Relaxed crystal structures

AgIn5Se8 (P-42m), relaxed in rev-vdW-DF2:
{"group": "P-42m", "cell": {"a": 5.834, "c": 11.775}, "sites": [["Ag", "1a", 0, 0, 0], ["In", "1b", 0.5, 0.5, 0.5], ["In", "4m", 0, 0.5, 0.2445], ["Se", "4n", 0.2214, 0.2214, 0.3894], ["Se", "4n", 0.2783, 0.2783, 0.8868]]}

CsIn5S8 (C2/m), relaxed in r2SCAN+rVV10:
{"group": "C2/m", "cell": {"a": 19.096, "b": 3.865, "c": 9.292, "beta": 102.35}, "sites": [["Cs", "2a", 0, 0, 0], ["In", "2d", 0, 0.5, 0.5], ["In", "4i", 0.1517, 0, 0.4366], ["In", "4i", 0.2084, 0, 0.8412], ["S", "4i", 0.0808, 0, 0.6413], ["S", "4i", 0.2655, 0, 0.3482], ["S", "4i", 0.3337, 0, 0.0128], ["S", "4i", 0.4207, 0, 0.6949]]}

CdIn2Se4 (I-42m), relaxed in r2SCAN+rVV10:
{"group": "I-42m", "cell": {"a": 5.789, "c": 11.852}, "sites": [["Cd", "2a", 0, 0, 0], ["In", "4d", 0, 0.5, 0.25], ["Se", "8i", 0.2226, 0.2226, 0.3845]]}
